Relaxed structures: WSe2 on PbI2

In the stack, the two sheets are strained by up to about 3% to share a cell.

The stack (I14Pb7Se26W13), relaxed in r2SCAN+rVV10:
60
Lattice="11.9962 0 0 5.9981 10.389 0 0 0 24.7632" pbc="T T F"
I 5.14 0.99 6.986
I 12.853 2.473 6.986
I 8.569 3.958 6.986
I 4.285 5.441 6.986
I 11.996 6.925 6.985
I 7.711 8.41 6.986
I 15.425 9.896 6.985
Pb 7.712 1.484 8.885
Pb 3.429 2.97 8.882
Pb 11.137 4.455 8.883
Pb 6.855 5.935 8.885
Pb 14.566 7.419 8.885
Pb 10.285 8.904 8.884
Pb 5.997 10.388 8.879
I 2.578 0.491 10.769
I 10.274 1.985 10.776
I 6.002 3.464 10.789
I 13.714 4.956 10.784
I 9.427 6.428 10.788
I 5.134 7.909 10.781
I 12.852 9.397 10.79
Se 7.694 2.297 14.43
Se 4.455 3.098 14.436
Se 13.226 3.891 14.443
Se 10.003 4.695 14.433
Se 6.769 5.501 14.43
Se 15.536 6.297 14.43
Se 12.306 7.095 14.427
Se 9.075 7.903 14.437
Se 5.852 8.701 14.445
Se 14.618 9.494 14.432
Se 11.379 10.296 14.434
Se 2.151 0.705 14.456
Se 10.929 1.497 14.451
W 0.311 0.17 16.112
W 9.076 0.968 16.096
W 5.847 1.769 16.093
W 2.617 2.568 16.105
W 11.383 3.366 16.102
W 8.153 4.166 16.09
W 4.924 4.965 16.091
W 13.69 5.764 16.091
W 10.461 6.564 16.091
W 7.231 7.363 16.097
W 15.998 8.161 16.095
W 12.768 8.961 16.089
W 9.538 9.761 16.101
Se 12.305 7.096 17.749
Se 2.158 0.703 17.766
Se 10.919 1.503 17.762
Se 7.691 2.302 17.751
Se 4.466 3.102 17.755
Se 13.229 3.903 17.759
Se 9.998 4.701 17.752
Se 6.769 5.496 17.751
Se 15.536 6.296 17.751
Se 9.078 7.893 17.755
Se 5.845 8.69 17.76
Se 14.611 9.493 17.752
Se 11.386 10.292 17.753
